Relaxed surfaces of Ca2PbO4 (Pbam)

Miller indices refer to the conventional cell with roughly a = 5.8 Å, b = 9.8 Å, c = 3.4 Å. A slab's termination, or an adsorbate's site, needn't be the most stable one. Unless it was free, the lattice is the bulk crystal's, which may come from another functional.

A (011) slab (24 Ca, 48 O and 12 Pb atoms), relaxed in r2SCAN with the first 28 atoms held:
84
Lattice="5.8327 0 0 0 10.351 0 0 0 33.906" pbc="T T F"
O 2.1 10.349 13.911
Ca 2.495 5.348 13.971
O 4.434 6.584 14.399
Pb 2.916 1.851 14.553
O 1.398 7.469 14.706
Ca 3.338 8.705 15.134
O 3.732 3.704 15.194
O 0.816 4.619 15.511
Ca 0.421 9.969 15.572
O 4.315 0.854 16
Pb 0 6.472 16.153
O 1.518 1.74 16.306
Ca 5.411 2.975 16.734
O 5.017 8.326 16.795
O 2.1 9.24 17.111
Ca 2.495 4.24 17.172
O 4.434 5.476 17.6
Pb 2.916 0.743 17.753
O 1.398 6.361 17.906
Ca 3.338 7.597 18.334
O 3.732 2.596 18.395
O 0.816 3.511 18.712
Ca 0.421 8.861 18.772
O 4.315 10.097 19.2
Pb 0 5.364 19.353
O 1.518 0.631 19.507
Ca 5.411 1.867 19.935
O 5.017 7.218 19.995
O 2.093 2.29 7.534
Ca 2.394 7.828 7.777
O 4.161 8.909 8.24
Pb 2.81 3.996 8.308
O 1.34 9.803 8.421
O 3.553 5.854 8.571
Ca 3.26 0.54 8.762
Ca 0.463 1.748 9.215
O 0.877 6.877 9.16
O 4.328 3.022 9.475
Pb 5.746 8.735 9.638
O 1.46 3.917 9.973
Ca 5.4 5.285 10.199
O 4.992 0.258 10.435
O 2.106 1.138 10.742
Ca 2.449 6.519 10.82
O 4.425 7.656 11.171
Pb 2.94 2.942 11.413
O 1.356 8.614 11.525
O 3.75 4.812 11.913
Ca 3.327 9.78 11.919
O 0.814 5.729 12.294
Ca 0.41 0.69 12.378
O 4.343 1.991 12.821
Pb 5.829 7.592 12.927
O 1.537 2.872 13.123
Ca 5.425 4.107 13.515
O 4.993 9.432 13.595
O 2.077 8.134 20.311
Ca 2.509 3.109 20.391
O 4.453 4.343 20.783
Pb 2.912 9.975 20.979
O 1.426 5.224 21.085
Ca 3.327 6.525 21.528
O 3.731 1.486 21.612
O 0.834 2.403 21.993
Ca 0.411 7.786 21.987
O 4.273 8.953 22.381
Pb 0.024 4.273 22.493
O 1.509 9.91 22.735
Ca 5.365 0.697 23.086
O 5.022 6.077 23.164
O 2.076 6.958 23.471
Ca 2.483 1.93 23.707
O 4.376 3.298 23.933
Pb 2.83 8.831 24.268
O 1.412 4.193 24.431
O 3.793 0.338 24.745
Ca 3.38 5.468 24.691
Ca 0.343 6.675 25.144
O 0.636 1.361 25.335
O 4.257 7.764 25.485
Pb 5.726 3.219 25.598
O 1.244 8.657 25.666
Ca 5.31 9.738 26.129
O 5.009 4.925 26.372
